Relaxed surfaces of MgNi2P (Pnma)

Miller indices refer to the conventional cell with roughly a = 6.4 Å, b = 6.3 Å, c = 5.0 Å. A slab's termination, or an adsorbate's site, needn't be the most stable one. Unless it was free, the lattice is the bulk crystal's, which may come from another functional.

A (101) slab with P2 beyond the crystal's formula (Mg10Ni20P12), relaxed in r2SCAN:
42
Lattice="6.2939 0 0 0 8.113 0 0 0 24.9726" pbc="T T F"
Mg 1.573 5.72 7.503
P 1.573 0.08 7.733
P 4.72 5.55 8.433
Ni 3.47 7.376 8.52
Ni 5.971 7.376 8.52
P 1.573 3.466 8.567
Ni 0.369 1.631 8.864
Ni 2.778 1.631 8.864
P 4.72 0.843 9.446
Ni 0.333 5.073 9.675
Ni 2.814 5.073 9.675
Mg 4.72 3.363 9.893
Mg 1.573 7.512 10.216
Mg 4.72 6.622 10.86
Mg 1.573 2.733 11.064
Ni 3.502 0.933 11.422
Ni 5.938 0.933 11.422
P 1.573 5.247 11.551
Ni 3.486 4.398 12.264
Ni 5.955 4.398 12.264
P 1.573 0.528 12.502
P 4.72 2.529 12.471
Ni 0.339 6.772 12.709
Ni 2.808 6.772 12.709
P 4.72 5.923 13.422
Ni 0.355 2.124 13.551
Ni 2.792 2.124 13.551
Mg 4.72 0.324 13.908
Mg 1.573 4.548 14.112
Mg 4.72 3.658 14.757
Mg 1.573 7.807 15.079
Ni 3.48 6.097 15.298
Ni 5.961 6.097 15.298
P 1.573 2.214 15.527
Ni 3.516 1.426 16.108
Ni 5.925 1.426 16.108
P 4.72 7.705 16.405
Ni 0.323 3.794 16.452
Ni 2.824 3.794 16.452
P 1.573 5.62 16.54
P 4.72 2.977 17.239
Mg 4.72 5.45 17.47

A (101) slab with Mg2P2 beyond the crystal's formula (Mg14Ni24P14), relaxed in r2SCAN:
52
Lattice="6.2939 0 0 0 8.113 0 0 0 28.0836" pbc="T T F"
P 4.72 0.241 7.345
Mg 1.573 7.601 7.778
Mg 4.72 6.195 8.48
Mg 1.573 2.774 8.859
P 1.573 5.326 8.995
Ni 3.484 0.889 9.078
Ni 5.957 0.889 9.078
Ni 3.477 4.387 9.878
Ni 5.964 4.387 9.878
P 4.72 2.545 9.995
P 1.573 0.494 10.132
Ni 0.342 6.732 10.439
Ni 2.805 6.732 10.439
P 4.72 5.839 11.098
Ni 0.33 2.088 11.187
Ni 2.817 2.088 11.187
Mg 4.72 0.3 11.508
Mg 1.573 4.551 11.626
Mg 4.72 3.542 12.467
Mg 1.573 7.819 12.662
Ni 3.491 6.004 12.97
Ni 5.95 6.004 12.97
P 1.573 2.273 13.051
Ni 3.486 1.346 13.748
Ni 5.955 1.346 13.748
P 1.573 5.57 14.021
P 4.72 7.599 14.062
Ni 0.339 3.71 14.336
Ni 2.808 3.71 14.336
P 4.72 2.783 15.033
Ni 0.344 7.165 15.114
Ni 2.803 7.165 15.114
Mg 4.72 5.35 15.422
Mg 1.573 1.514 15.617
Mg 4.72 0.505 16.458
Mg 1.573 4.756 16.576
Ni 3.477 2.968 16.897
Ni 5.964 2.968 16.897
P 1.573 7.33 16.986
Ni 3.489 6.437 17.645
Ni 5.952 6.437 17.645
P 4.72 4.562 17.951
P 1.573 2.511 18.089
Ni 0.33 0.669 18.206
Ni 2.817 0.669 18.206
Ni 0.337 4.167 19.005
Ni 2.81 4.167 19.005
P 4.72 7.843 19.089
Mg 4.72 2.282 19.224
Mg 1.573 6.974 19.604
Mg 4.72 5.568 20.305
P 1.573 4.815 20.738

A (101) slab with Mg6P4 beyond the crystal's formula (Mg30Ni48P28), relaxed in r2SCAN:
106
Lattice="8.113 0 0 0 12.5879 0 0 0 28.0836" pbc="T T F"
P 0.531 8.076 7.233
P 0.245 1.708 7.354
Mg 3.035 7.866 7.649
Mg 7.577 4.303 7.74
Mg 7.668 10.854 7.77
Mg 6.214 1.376 8.49
Mg 6.488 7.735 8.473
Mg 2.795 4.647 8.836
Mg 2.799 11.099 8.863
P 5.368 4.661 8.963
Ni 0.926 6.629 9.008
P 5.387 11.065 8.963
Ni 0.845 0.352 9.059
Ni 0.997 9.144 9.139
Ni 0.94 2.797 9.159
Ni 4.38 6.616 9.64
Ni 4.407 9.098 9.615
Ni 4.401 0.312 9.929
Ni 4.425 2.794 9.875
P 2.569 1.559 10.01
P 0.497 4.75 10.092
P 0.496 11.034 10.143
P 2.55 7.87 10.166
Ni 6.769 3.472 10.449
Ni 6.71 5.937 10.409
Ni 6.727 9.769 10.384
Ni 6.745 12.232 10.509
P 5.822 7.861 11.032
P 5.865 1.579 11.116
Ni 2.101 3.491 11.21
Ni 2.102 5.97 11.173
Ni 2.116 9.767 11.24
Ni 2.083 12.253 11.183
Mg 0.32 1.573 11.532
Mg 0.257 7.857 11.508
Mg 4.567 4.75 11.582
Mg 4.56 10.932 11.589
Mg 3.557 1.571 12.469
Mg 3.587 7.843 12.529
Mg 7.825 4.716 12.644
Mg 7.824 11.006 12.668
Ni 6.012 9.086 12.941
Ni 5.999 0.337 12.977
Ni 6.007 2.807 12.992
P 2.29 4.727 13.046
Ni 6.015 6.627 12.95
P 2.281 11.029 13.066
Ni 1.34 0.34 13.745
Ni 1.346 6.634 13.72
Ni 1.341 9.107 13.739
Ni 1.347 2.814 13.758
P 5.57 4.729 14.017
P 5.568 11.003 14.002
P 7.601 1.585 14.081
P 7.599 7.859 14.067
Ni 3.715 3.481 14.344
Ni 3.709 9.774 14.325
Ni 3.716 12.248 14.338
Ni 3.71 5.954 14.363
P 2.775 1.559 15.018
P 2.766 7.861 15.038
Ni 7.157 3.502 15.142
Ni 7.154 5.96 15.133
Ni 7.162 9.781 15.092
Ni 7.17 12.251 15.107
Mg 5.345 1.581 15.415
Mg 5.344 7.871 15.44
Mg 1.469 4.745 15.555
Mg 1.499 11.017 15.615
Mg 0.495 1.656 16.495
Mg 0.488 7.838 16.501
Mg 4.799 4.731 16.575
Mg 4.736 11.015 16.552
Ni 2.94 2.821 16.843
Ni 2.973 0.335 16.9
Ni 2.954 6.618 16.911
Ni 2.955 9.097 16.873
P 7.304 11.009 16.967
P 7.347 4.727 17.052
Ni 6.424 0.355 17.574
Ni 6.4 9.116 17.635
Ni 6.442 2.819 17.699
Ni 6.459 6.651 17.675
P 4.56 1.554 17.941
P 2.506 4.718 17.918
P 4.559 7.838 17.992
P 2.487 11.029 18.074
Ni 0.631 9.793 18.209
Ni 0.655 12.275 18.155
Ni 0.676 5.972 18.444
Ni 0.649 3.49 18.469
Ni 4.059 3.444 18.944
Ni 4.116 9.791 18.924
Ni 4.211 12.236 19.024
P 7.782 1.523 19.12
Ni 4.13 5.959 19.075
P 7.801 7.927 19.121
Mg 2.257 1.489 19.221
Mg 2.261 7.941 19.248
Mg 6.681 4.853 19.61
Mg 6.955 11.212 19.594
Mg 5.501 1.734 20.313
Mg 5.592 8.285 20.344
Mg 2.021 4.722 20.435
P 4.811 10.88 20.73
P 4.525 4.512 20.851

A (101) slab with Mg4P2 beyond the crystal's formula (Mg16Ni24P14), relaxed in r2SCAN:
54
Lattice="6.2939 0 0 0 8.113 0 0 0 28.0836" pbc="T T F"
P 4.72 0.56 7.23
Mg 4.72 3.068 7.668
Mg 1.573 7.733 7.766
Mg 4.72 6.524 8.518
Mg 1.573 2.828 8.84
P 1.573 5.448 8.923
Ni 3.467 0.971 9.082
Ni 5.974 0.971 9.082
Ni 3.484 4.428 9.648
Ni 5.957 4.428 9.648
P 1.573 0.513 10.144
P 4.72 2.571 10.177
Ni 0.339 6.748 10.435
Ni 2.808 6.748 10.435
P 4.72 5.844 11.059
Ni 0.331 2.119 11.21
Ni 2.816 2.119 11.21
Mg 4.72 0.279 11.525
Mg 1.573 4.584 11.547
Mg 4.72 3.601 12.532
Mg 1.573 7.827 12.668
Ni 3.483 6.01 12.96
Ni 5.958 6.01 12.96
P 1.573 2.303 13.058
Ni 3.481 1.343 13.731
Ni 5.96 1.343 13.731
P 1.573 5.563 14.005
P 4.72 7.606 14.078
Ni 0.334 3.713 14.353
Ni 2.813 3.713 14.353
P 4.72 2.753 15.026
Ni 0.336 7.159 15.123
Ni 2.811 7.159 15.123
Mg 4.72 5.342 15.416
Mg 1.573 1.455 15.551
Mg 4.72 0.471 16.537
Mg 1.573 4.777 16.559
Ni 3.478 2.936 16.874
Ni 5.963 2.936 16.874
P 1.573 7.325 17.024
Ni 3.486 6.421 17.649
Ni 5.955 6.421 17.649
P 1.573 2.485 17.907
P 4.72 4.542 17.939
Ni 0.337 0.628 18.436
Ni 2.81 0.628 18.436
Ni 0.32 4.085 19.002
Ni 2.827 4.085 19.002
Mg 4.72 2.228 19.243
P 4.72 7.721 19.161
Mg 1.573 6.645 19.566
Mg 4.72 5.436 20.317
Mg 1.573 1.988 20.415
P 1.573 4.496 20.854

A (101) slab with Mg2 beyond the crystal's formula (Mg14Ni24P12), relaxed in r2SCAN:
50
Lattice="6.2939 0 0 0 8.113 0 0 0 26.9662" pbc="T T F"
Mg 1.573 7.529 7.319
Mg 4.72 6.775 8.03
Mg 1.573 2.748 8.32
P 1.573 5.275 8.514
Ni 3.459 0.851 8.609
Ni 5.982 0.851 8.609
P 4.72 2.535 9.314
Ni 3.495 4.399 9.317
Ni 5.946 4.399 9.317
P 1.573 0.494 9.617
Ni 0.33 6.736 9.878
Ni 2.817 6.736 9.878
P 4.72 5.847 10.532
Ni 0.328 2.122 10.651
Ni 2.818 2.122 10.651
Mg 4.72 0.319 10.962
Mg 1.573 4.545 11.08
Mg 4.72 3.536 11.878
Mg 1.573 7.815 12.125
Ni 3.488 5.997 12.407
Ni 5.953 5.997 12.407
P 1.573 2.266 12.51
Ni 3.483 1.341 13.199
Ni 5.958 1.341 13.199
P 1.573 5.575 13.462
P 4.72 7.593 13.504
Ni 0.336 3.715 13.767
Ni 2.811 3.715 13.767
P 4.72 2.79 14.456
Ni 0.341 7.172 14.559
Ni 2.806 7.172 14.559
Mg 4.72 5.354 14.841
Mg 1.573 1.52 15.088
Mg 4.72 0.511 15.886
Mg 1.573 4.737 16.004
Ni 3.475 2.934 16.315
Ni 5.965 2.934 16.315
P 1.573 7.322 16.434
Ni 3.477 6.433 17.088
Ni 5.964 6.433 17.088
P 4.72 4.562 17.349
Ni 0.348 0.657 17.65
Ni 2.799 0.657 17.65
P 1.573 2.521 17.652
Ni 0.312 4.205 18.357
Ni 2.835 4.205 18.357
P 4.72 7.894 18.452
Mg 4.72 2.308 18.646
Mg 1.573 6.394 18.936
Mg 4.72 5.64 19.647

A (101) slab with Mg6P2 beyond the crystal's formula (Mg30Ni48P26), relaxed in r2SCAN:
104
Lattice="6.2939 0 0 0 16.226 0 0 0 28.0836" pbc="T T F"
P 4.72 0.549 7.273
Mg 4.72 3.054 7.718
Mg 1.573 7.578 7.799
Mg 1.573 15.804 7.832
Mg 4.72 6.716 8.54
Mg 4.72 14.641 8.566
Mg 1.573 2.787 8.875
Mg 1.573 10.912 8.856
P 1.573 5.352 8.988
P 1.573 13.499 8.964
Ni 3.469 0.962 9.129
Ni 5.971 0.962 9.129
Ni 3.465 8.963 9.124
Ni 5.976 8.963 9.124
Ni 3.496 4.401 9.708
Ni 5.945 4.401 9.708
P 4.72 10.68 9.801
Ni 3.488 12.553 9.797
Ni 5.953 12.553 9.797
P 1.573 8.601 10.126
P 1.573 0.518 10.19
P 4.72 2.549 10.232
Ni 0.331 6.728 10.43
Ni 2.816 6.728 10.43
Ni 0.342 14.873 10.452
Ni 2.805 14.873 10.452
P 4.72 5.836 11.074
Ni 0.327 10.25 11.149
Ni 2.82 10.25 11.149
P 4.72 13.966 11.079
Ni 0.334 2.104 11.268
Ni 2.813 2.104 11.268
Mg 4.72 8.434 11.471
Mg 4.72 0.277 11.573
Mg 1.573 4.561 11.59
Mg 1.573 12.687 11.579
Mg 4.72 11.65 12.381
Mg 4.72 3.589 12.584
Mg 1.573 7.806 12.653
Mg 1.573 15.951 12.697
Ni 3.483 5.992 12.966
Ni 5.958 5.992 12.966
P 1.573 10.394 12.995
Ni 3.491 14.129 12.961
Ni 5.95 14.129 12.961
P 1.573 2.29 13.126
Ni 3.486 9.448 13.686
Ni 5.955 9.448 13.686
Ni 3.479 1.348 13.801
Ni 5.962 1.348 13.801
P 1.573 5.568 14.034
P 4.72 7.601 14.05
P 1.573 13.683 13.989
P 4.72 15.712 14.095
Ni 0.332 11.821 14.282
Ni 2.815 11.821 14.282
Ni 0.339 3.721 14.398
Ni 2.808 3.721 14.398
P 4.72 10.879 14.957
P 4.72 2.775 15.088
Ni 0.336 7.177 15.117
Ni 2.811 7.177 15.117
Ni 0.344 15.266 15.122
Ni 2.803 15.266 15.122
Mg 4.72 5.363 15.43
Mg 4.72 13.444 15.386
Mg 1.573 9.579 15.499
Mg 1.573 1.519 15.703
Mg 4.72 0.482 16.505
Mg 4.72 8.608 16.494
Mg 1.573 12.892 16.511
Mg 1.573 4.735 16.613
Ni 3.481 11.065 16.816
Ni 5.96 11.065 16.816
Ni 3.474 2.919 16.935
Ni 5.967 2.919 16.935
P 1.573 7.333 17.01
P 1.573 15.429 17.005
Ni 3.489 14.522 17.631
Ni 5.952 14.522 17.631
Ni 3.477 6.441 17.653
Ni 5.963 6.441 17.653
P 1.573 10.62 17.852
P 4.72 12.651 17.894
P 4.72 4.568 17.957
Ni 0.341 0.616 18.286
Ni 2.806 0.616 18.286
P 1.573 2.489 18.283
Ni 0.349 8.768 18.376
Ni 2.798 8.768 18.376
Ni 0.318 4.206 18.96
Ni 2.829 4.206 18.96
Ni 0.322 12.207 18.954
Ni 2.824 12.207 18.954
P 4.72 7.817 19.096
P 4.72 15.896 19.12
Mg 4.72 2.257 19.228
Mg 4.72 10.382 19.209
Mg 1.573 6.453 19.544
Mg 1.573 14.754 19.517
Mg 4.72 5.59 20.285
Mg 4.72 13.591 20.252
Mg 1.573 10.115 20.365
P 1.573 12.62 20.81

A (101) slab with P2 beyond the crystal's formula (Mg22Ni44P24), relaxed in r2SCAN:
90
Lattice="8.113 0 0 0 12.5879 0 0 0 25.2625" pbc="T T F"
Mg 6.725 1.583 7.199
Mg 2.677 4.713 7.578
Mg 2.682 11.032 7.565
Ni 0.811 0.351 7.847
P 5.156 4.729 7.843
P 5.161 11.008 7.823
Ni 0.813 2.81 7.852
Ni 4.334 0.352 8.53
P 2.48 1.579 8.519
Ni 4.335 2.8 8.543
Ni 4.31 6.611 8.648
P 2.487 7.865 8.551
Ni 4.311 9.123 8.635
P 0.392 4.741 8.682
P 0.391 10.999 8.658
Ni 6.681 3.473 8.993
Ni 6.672 5.916 9.019
Ni 6.675 9.819 9.001
Ni 6.68 12.268 8.979
P 5.883 7.868 9.585
P 5.812 1.576 9.702
Ni 1.995 9.775 9.732
Ni 1.999 5.961 9.755
Ni 2.07 3.49 9.869
Ni 2.072 12.245 9.857
Mg 0.293 7.865 10.036
Mg 0.284 1.575 10.146
Mg 4.471 4.696 10.341
Mg 4.466 11.042 10.311
Mg 3.514 1.582 11.027
Mg 3.544 7.863 10.992
Mg 7.795 4.722 11.221
Mg 7.794 11.014 11.189
Ni 5.986 9.081 11.532
Ni 5.982 0.361 11.585
Ni 5.983 2.799 11.607
Ni 5.986 6.641 11.554
P 2.207 4.729 11.696
P 2.206 11.003 11.669
Ni 1.339 0.335 12.399
Ni 1.348 2.809 12.407
Ni 1.341 6.633 12.379
Ni 1.332 9.1 12.368
P 7.581 7.855 12.61
P 5.582 11.003 12.6
P 7.587 1.585 12.663
P 5.588 4.733 12.652
Ni 3.723 3.488 12.895
Ni 3.715 5.954 12.884
Ni 3.708 9.779 12.855
Ni 3.717 12.253 12.863
P 2.85 1.585 13.594
P 2.849 7.859 13.567
Ni 7.183 3.506 13.731
Ni 7.183 5.947 13.708
Ni 7.186 9.789 13.655
Ni 7.187 12.227 13.678
Mg 5.374 7.866 14.042
Mg 5.375 1.574 14.073
Mg 1.542 11.006 14.236
Mg 1.512 4.725 14.27
Mg 0.585 7.892 14.922
Mg 0.59 1.546 14.952
Mg 4.772 11.013 15.116
Mg 4.763 4.723 15.227
Ni 2.984 0.343 15.406
Ni 2.986 9.098 15.394
Ni 3.061 2.813 15.53
Ni 3.057 6.627 15.508
P 7.357 11.012 15.561
P 7.286 4.72 15.677
Ni 6.497 6.672 16.244
Ni 6.489 0.32 16.283
Ni 6.494 2.769 16.261
Ni 6.488 9.115 16.269
P 4.665 1.589 16.604
Ni 0.745 3.465 16.627
Ni 0.746 5.977 16.614
P 4.664 7.847 16.58
P 2.569 4.723 16.712
Ni 0.721 9.788 16.72
P 2.576 11.009 16.744
Ni 0.722 12.235 16.733
P 8.008 1.58 17.44
P 8.013 7.859 17.419
Ni 4.243 9.778 17.411
Ni 4.245 12.237 17.415
Mg 2.374 1.556 17.698
Mg 2.379 7.874 17.685
Mg 6.444 11.005 18.063

A (101) slab with Mg2 beyond the crystal's formula (Mg26Ni48P24), relaxed in r2SCAN:
98
Lattice="8.113 0 0 0 12.5879 0 0 0 26.9662" pbc="T T F"
Mg 7.512 4.717 7.32
Mg 6.722 1.61 8.038
Mg 6.747 7.835 8.028
Mg 2.716 4.715 8.342
Mg 2.701 11.022 8.344
P 5.252 4.716 8.522
Ni 0.795 2.853 8.626
Ni 0.806 6.585 8.618
P 5.189 11.018 8.645
Ni 0.835 0.392 8.669
Ni 0.85 9.059 8.663
P 2.501 1.616 9.336
Ni 4.373 2.801 9.333
Ni 4.378 6.64 9.325
P 2.504 7.825 9.335
Ni 4.334 0.347 9.36
Ni 4.337 9.097 9.354
P 0.395 11.017 9.399
P 0.45 4.721 9.646
Ni 6.694 9.767 9.776
Ni 6.692 12.268 9.788
Ni 6.697 3.48 9.918
Ni 6.7 5.956 9.906
P 5.814 1.566 10.544
P 5.827 7.876 10.525
Ni 2.077 3.48 10.669
Ni 2.082 5.961 10.668
Ni 2.112 9.773 10.652
Ni 2.1 12.254 10.65
Mg 0.289 1.571 10.984
Mg 0.295 7.87 10.964
Mg 4.516 4.722 11.093
Mg 4.505 11.015 11.138
Mg 3.509 1.579 11.88
Mg 3.527 7.861 11.869
Mg 7.808 11.024 11.991
Mg 7.81 4.71 12.146
Ni 5.981 0.358 12.428
Ni 5.967 2.808 12.426
Ni 5.995 6.632 12.404
Ni 6.011 9.087 12.406
P 2.257 4.711 12.528
P 2.23 11.024 12.504
Ni 1.333 0.334 13.217
Ni 1.343 2.804 13.244
Ni 1.342 6.633 13.204
Ni 1.332 9.111 13.18
P 7.574 1.579 13.515
P 5.573 4.727 13.466
P 7.596 7.861 13.501
P 5.595 11.009 13.451
Ni 3.713 9.784 13.722
Ni 3.723 12.254 13.749
Ni 3.724 3.477 13.787
Ni 3.714 5.955 13.762
P 2.799 7.877 14.438
P 2.826 1.564 14.462
Ni 7.202 9.78 14.54
Ni 7.188 12.23 14.538
Ni 7.158 3.501 14.56
Ni 7.174 5.956 14.562
Mg 5.359 7.878 14.82
Mg 5.361 1.563 14.975
Mg 1.529 4.727 15.097
Mg 1.547 11.009 15.086
Mg 0.551 1.573 15.829
Mg 0.539 7.866 15.873
Mg 4.761 4.718 16.002
Mg 4.767 11.016 15.983
Ni 2.956 0.334 16.316
Ni 2.944 2.815 16.314
Ni 2.974 6.627 16.298
Ni 2.979 9.108 16.297
P 7.342 4.712 16.441
P 7.355 11.022 16.422
Ni 6.472 9.108 17.048
Ni 6.469 6.632 17.061
Ni 6.477 0.319 17.178
Ni 6.475 2.821 17.191
P 4.606 7.867 17.321
P 4.661 1.571 17.567
Ni 0.719 3.491 17.612
P 2.551 4.763 17.631
Ni 0.678 5.948 17.641
Ni 0.682 9.787 17.633
P 2.555 10.972 17.63
Ni 0.722 12.241 17.606
P 7.98 1.57 18.321
Ni 4.206 3.529 18.303
Ni 4.25 6.003 18.349
Ni 4.261 9.735 18.341
Ni 4.221 12.196 18.297
P 7.917 7.872 18.444
Mg 2.355 1.566 18.622
Mg 2.339 7.873 18.624
Mg 6.422 4.753 18.938
Mg 6.446 10.977 18.928
Mg 5.657 7.871 19.646

A (101) slab with Mg2 beyond the crystal's formula (Mg26Ni48P24), relaxed in r2SCAN:
98
Lattice="6.2939 0 0 0 16.226 0 0 0 26.9662" pbc="T T F"
Mg 1.573 15.605 7.314
Mg 4.72 6.745 8.035
Mg 4.72 14.843 8.033
Mg 1.573 2.698 8.288
Mg 1.573 10.831 8.391
P 1.573 13.358 8.521
Ni 3.457 0.81 8.599
Ni 5.984 0.81 8.599
P 1.573 5.188 8.648
Ni 3.512 8.947 8.691
Ni 5.929 8.947 8.691
P 4.72 2.477 9.314
Ni 3.495 12.49 9.329
Ni 5.946 12.49 9.329
Ni 3.492 4.335 9.355
Ni 5.949 4.335 9.355
P 4.72 10.638 9.358
P 1.573 8.51 9.455
P 1.573 0.462 9.614
Ni 0.328 6.684 9.81
Ni 2.819 6.684 9.81
Ni 0.331 14.824 9.885
Ni 2.816 14.824 9.885
P 4.72 5.814 10.533
P 4.72 13.941 10.536
Ni 0.327 2.097 10.64
Ni 2.82 2.097 10.64
Ni 0.34 10.205 10.681
Ni 2.807 10.205 10.681
Mg 4.72 0.293 10.962
Mg 4.72 8.406 10.985
Mg 1.573 4.505 11.138
Mg 1.573 12.633 11.093
Mg 4.72 3.516 11.867
Mg 4.72 11.634 11.883
Mg 1.573 7.815 12.031
Mg 1.573 15.914 12.119
Ni 3.5 5.987 12.419
Ni 5.94 5.987 12.419
Ni 3.488 14.102 12.411
Ni 5.952 14.102 12.411
P 1.573 2.242 12.51
P 1.573 10.358 12.526
Ni 3.484 1.342 13.192
Ni 5.957 1.342 13.192
Ni 3.483 9.446 13.231
Ni 5.958 9.446 13.231
P 1.573 5.59 13.458
P 4.72 7.579 13.508
P 1.573 13.689 13.463
P 4.72 15.706 13.503
Ni 0.336 3.723 13.735
Ni 2.811 3.723 13.735
Ni 0.337 11.827 13.774
Ni 2.81 11.827 13.774
P 4.72 2.811 14.44
Ni 0.353 7.182 14.547
Ni 2.793 7.182 14.547
P 4.72 10.927 14.456
Ni 0.341 15.293 14.555
Ni 2.806 15.293 14.555
Mg 4.72 13.481 14.847
Mg 4.72 5.354 14.935
Mg 1.573 1.535 15.083
Mg 1.573 9.653 15.1
Mg 4.72 8.664 15.828
Mg 4.72 0.536 15.873
Mg 1.573 4.763 15.981
Mg 1.573 12.876 16.004
Ni 3.487 2.964 16.285
Ni 5.954 2.964 16.285
Ni 3.474 11.072 16.326
Ni 5.967 11.072 16.326
P 1.573 7.355 16.433
P 1.573 15.454 16.43
Ni 3.478 14.571 17.081
Ni 5.963 14.571 17.081
Ni 3.475 6.485 17.156
Ni 5.966 6.485 17.156
P 4.72 12.707 17.352
P 4.72 4.659 17.511
Ni 0.348 0.679 17.637
Ni 2.799 0.679 17.637
P 1.573 2.531 17.609
Ni 0.345 8.834 17.611
Ni 2.802 8.834 17.611
P 1.573 10.692 17.652
Ni 0.365 4.222 18.275
Ni 2.782 4.222 18.275
P 4.72 7.981 18.319
Ni 0.31 12.359 18.367
Ni 2.837 12.359 18.367
P 4.72 16.037 18.445
Mg 4.72 2.338 18.576
Mg 4.72 10.471 18.678
Mg 1.573 6.424 18.931
Mg 1.573 14.552 18.933
Mg 4.72 13.79 19.652

A (101) slab with Mg8P2 beyond the crystal's formula (Mg32Ni48P26), relaxed in r2SCAN:
106
Lattice="6.2939 0 0 0 16.226 0 0 0 28.0836" pbc="T T F"
P 4.72 0.542 7.226
Mg 4.72 3.058 7.663
Mg 4.72 11.006 7.724
Mg 1.573 7.696 7.815
Mg 1.573 15.827 7.771
Mg 4.72 14.61 8.512
Mg 4.72 6.82 8.552
Mg 1.573 2.821 8.843
Mg 1.573 10.922 8.778
P 1.573 5.412 8.941
P 1.573 13.542 8.932
Ni 3.469 0.963 9.077
Ni 5.972 0.963 9.077
Ni 3.473 9.073 9.135
Ni 5.968 9.073 9.135
Ni 3.496 4.446 9.652
Ni 5.945 4.446 9.652
Ni 3.483 12.523 9.675
Ni 5.958 12.523 9.675
P 1.573 0.512 10.139
P 4.72 2.571 10.166
P 1.573 8.653 10.154
P 4.72 10.661 10.191
Ni 0.328 6.778 10.408
Ni 2.819 6.778 10.408
Ni 0.338 14.86 10.433
Ni 2.809 14.86 10.433
P 4.72 5.852 11.042
P 4.72 13.954 11.054
Ni 0.331 2.115 11.201
Ni 2.816 2.115 11.201
Ni 0.339 10.263 11.245
Ni 2.808 10.263 11.245
Mg 4.72 0.277 11.519
Mg 1.573 4.586 11.539
Mg 4.72 8.397 11.552
Mg 1.573 12.702 11.555
Mg 4.72 3.604 12.514
Mg 4.72 11.716 12.543
Mg 1.573 7.834 12.669
Mg 1.573 15.936 12.663
Ni 3.483 6.015 12.946
Ni 5.957 6.015 12.946
P 1.573 2.298 13.047
Ni 3.484 14.122 12.958
Ni 5.957 14.122 12.958
P 1.573 10.42 13.089
Ni 3.48 1.339 13.719
Ni 5.961 1.339 13.719
Ni 3.479 9.451 13.755
Ni 5.961 9.451 13.755
P 1.573 5.57 13.992
P 1.573 13.679 14.009
P 4.72 7.599 14.091
P 4.72 15.716 14.075
Ni 0.332 3.718 14.328
Ni 2.815 3.718 14.328
Ni 0.333 11.83 14.364
Ni 2.814 11.83 14.364
P 4.72 2.749 14.995
P 4.72 10.871 15.036
Ni 0.336 7.154 15.138
Ni 2.811 7.154 15.138
Ni 0.337 15.273 15.125
Ni 2.81 15.273 15.125
Mg 4.72 5.335 15.414
Mg 4.72 13.459 15.42
Mg 1.573 1.453 15.541
Mg 1.573 9.565 15.569
Mg 4.72 0.467 16.529
Mg 1.573 4.772 16.531
Mg 4.72 8.582 16.544
Mg 1.573 12.892 16.565
Ni 3.486 2.906 16.839
Ni 5.954 2.906 16.839
Ni 3.478 11.054 16.883
Ni 5.963 11.054 16.883
P 1.573 7.317 17.042
P 1.573 15.441 17.029
Ni 3.475 6.391 17.675
Ni 5.966 6.391 17.675
Ni 3.485 14.535 17.651
Ni 5.956 14.535 17.651
P 1.573 2.508 17.892
P 4.72 4.516 17.929
P 1.573 10.598 17.918
P 4.72 12.657 17.945
Ni 0.336 0.646 18.408
Ni 2.811 0.646 18.408
Ni 0.349 8.723 18.431
Ni 2.798 8.723 18.431
Ni 0.326 4.096 18.949
Ni 2.821 4.096 18.949
Ni 0.322 12.206 19.006
Ni 2.825 12.206 19.006
P 4.72 7.757 19.142
Mg 4.72 10.348 19.241
P 4.72 15.853 19.151
Mg 4.72 2.247 19.306
Mg 1.573 6.349 19.531
Mg 1.573 14.785 19.572
Mg 4.72 5.473 20.268
Mg 4.72 13.568 20.313
Mg 1.573 2.163 20.359
Mg 1.573 10.111 20.421
P 1.573 12.627 20.857
